Relaxed structures: CoAl(110) on ZrN(001) (rock salt structure)

The metal film is strained to fit the substrate, and the learned potential PET-MAD placed it. DFT then relaxed the substrate's upper half and the film's two nearest planes, with the rest of the film rigid.

The interface (24 Al, 24 Co, 24 N and 24 Zr atoms), relaxed in r2SCAN+rVV10:
96
Lattice="3.2365 3.2365 0 -9.7096 9.7096 0 0 0 26.7297" pbc="T T F"
N 0 -0.001 5.5
N -3.236 3.236 5.5
N 0 3.236 5.5
N -6.473 6.473 5.5
N -3.236 6.473 5.5
N -6.473 9.709 5.5
Zr -1.618 1.618 5.649
Zr 1.618 1.618 5.649
Zr -4.855 4.855 5.649
Zr -1.618 4.854 5.649
Zr -8.092 8.091 5.649
Zr -4.855 8.091 5.649
Zr 0 0 7.828
N -1.618 1.618 7.828
N 1.618 1.618 7.828
Zr -3.237 3.237 7.828
Zr 0 3.236 7.828
N -4.855 4.855 7.828
N -1.618 4.855 7.828
Zr -6.473 6.473 7.828
Zr -3.236 6.473 7.828
N -8.091 8.091 7.828
N -4.855 8.091 7.828
Zr -6.473 9.71 7.828
Zr -1.607 1.612 10.127
Zr -1.628 4.861 10.127
Zr -8.066 8.086 10.147
Zr -4.879 8.097 10.146
Zr -1.655 8.102 10.104
Zr -8.052 11.317 10.105
N 0.01 3.236 10.189
N -3.265 6.463 10.192
N -0.008 6.474 10.189
N -9.68 9.72 10.192
N -6.455 9.716 10.187
N -3.254 9.704 10.188
N -1.686 8.061 12.248
N -8.021 11.358 12.248
N -1.617 1.622 12.331
N -1.618 4.851 12.331
N -8.048 8.116 12.344
N -4.898 8.066 12.344
Zr 0.031 3.198 12.485
Zr -3.266 3.275 12.485
Zr -3.285 6.44 12.548
Zr -9.66 9.743 12.548
Zr -3.235 9.648 12.72
Zr -6.471 9.771 12.723
Co 1.456 4.738 14.255
Co -1.456 4.97 14.255
Al -5.058 7.86 14.945
Al -7.89 8.317 14.942
Co 0.763 0.794 15.125
Co -4 5.675 15.124
Al 2.371 2.427 15.189
Al -2.372 7.278 15.19
Co -3.45 9.472 15.227
Co -6.261 9.941 15.227
Al -0.206 3.068 15.277
Al -3.029 3.401 15.277
Al -0.59 1.06 17.114
Al -2.646 5.408 17.113
Co -1.618 3.235 17.233
Al 0.001 4.853 17.213
Al -5.359 5.948 17.187
Co -3.754 7.561 17.2
Co -6.473 8.089 17.191
Al -4.855 9.707 17.182
Al -7.587 10.23 17.188
Co -5.955 11.854 17.2
Co 1.044 2.665 17.263
Co -1.043 7.04 17.263
Al -0.269 2.965 19.225
Al -2.966 3.504 19.225
Co 1.349 4.583 19.225
Co -1.348 5.122 19.225
Co -4.045 5.662 19.225
Al -2.427 7.28 19.225
Al -5.124 7.819 19.225
Al -7.821 8.359 19.225
Co -3.506 9.438 19.225
Co -6.203 9.977 19.225
Co -8.9 10.517 19.225
Al -7.282 12.135 19.225
Al -0.539 1.077 21.217
Co 1.079 2.695 21.217
Co -1.618 3.234 21.217
Al 0.001 4.853 21.217
Al -2.697 5.392 21.217
Al -5.394 5.931 21.217
Co -1.078 7.01 21.217
Co -3.775 7.55 21.217
Co -6.473 8.089 21.217
Al -4.854 9.707 21.217
Al -7.551 10.247 21.217
Co -5.933 11.865 21.217

The substrate's slab alone (24 N and 24 Zr atoms), relaxed in r2SCAN+rVV10:
48
Lattice="3.2365 3.2365 0 -9.7096 9.7096 0 0 0 26.7297" pbc="T T F"
N 0 -0.001 5.5
N -3.236 3.236 5.5
N 0 3.236 5.5
N -6.473 6.473 5.5
N -3.236 6.473 5.5
N -6.473 9.709 5.5
Zr -1.618 1.618 5.649
Zr 1.618 1.618 5.649
Zr -4.855 4.855 5.649
Zr -1.618 4.854 5.649
Zr -8.092 8.091 5.649
Zr -4.855 8.091 5.649
Zr 0 0 7.828
N -1.618 1.618 7.828
N 1.618 1.618 7.828
Zr -3.237 3.237 7.828
Zr 0 3.236 7.828
N -4.855 4.855 7.828
N -1.618 4.855 7.828
Zr -6.473 6.473 7.828
Zr -3.236 6.473 7.828
N -8.091 8.091 7.828
N -4.855 8.091 7.828
Zr -6.473 9.71 7.828
N 0 0 10.147
Zr -1.618 1.618 10.118
Zr 1.618 1.618 10.118
N -3.237 3.236 10.147
N 0 3.236 10.147
Zr -4.855 4.855 10.118
Zr -1.618 4.855 10.118
N -6.473 6.473 10.147
N -3.237 6.473 10.147
Zr -8.091 8.091 10.118
Zr -4.855 8.091 10.118
N -6.473 9.709 10.147
Zr 0 0 12.319
Zr -3.237 3.236 12.319
Zr 0 3.236 12.319
Zr -6.473 6.473 12.319
Zr -3.237 6.473 12.319
Zr -6.473 9.709 12.319
N -1.619 1.618 12.461
N 1.618 1.618 12.461
N -4.855 4.854 12.461
N -1.618 4.854 12.461
N -8.092 8.091 12.461
N -4.855 8.091 12.461

The strained film alone (24 Al and 24 Co atoms), relaxed in r2SCAN+rVV10:
48
Lattice="3.2365 3.2365 0 -9.7096 9.7096 0 0 0 26.7297" pbc="T T F"
Al 1.853 2.649 14.457
Al -0.844 3.188 14.457
Al -3.541 3.728 14.457
Al -3.002 7.504 14.457
Al -5.699 8.043 14.457
Al -8.396 8.583 14.457
Co 0.235 1.031 14.706
Co 0.774 4.806 14.706
Co -1.923 5.346 14.706
Co -4.62 5.885 14.706
Co -4.081 9.661 14.706
Co -6.778 10.201 14.706
Al -1.115 1.299 16.629
Al -0.575 5.075 16.629
Al -3.272 5.614 16.629
Al -5.969 6.154 16.629
Al -5.43 9.93 16.629
Al -8.127 10.469 16.629
Co 0.504 2.917 16.651
Co -2.193 3.457 16.651
Co -1.654 7.233 16.651
Co -4.351 7.772 16.651
Co -7.048 8.312 16.651
Co -6.509 12.088 16.651
Co 0.233 1.029 18.657
Al 1.852 2.647 18.657
Al -0.845 3.186 18.657
Al -3.543 3.726 18.657
Co 0.773 4.805 18.657
Co -1.924 5.344 18.657
Co -4.621 5.883 18.657
Al -3.003 7.502 18.657
Al -5.7 8.041 18.657
Al -8.397 8.581 18.657
Co -4.082 9.659 18.657
Co -6.779 10.199 18.657
Al -1.115 1.298 20.649
Co 0.503 2.917 20.649
Co -2.194 3.456 20.649
Al -0.576 5.074 20.649
Al -3.273 5.614 20.649
Al -5.97 6.153 20.649
Co -1.655 7.232 20.649
Co -4.352 7.771 20.649
Co -7.049 8.311 20.649
Al -5.431 9.929 20.649
Al -8.128 10.469 20.649
Co -6.509 12.087 20.649
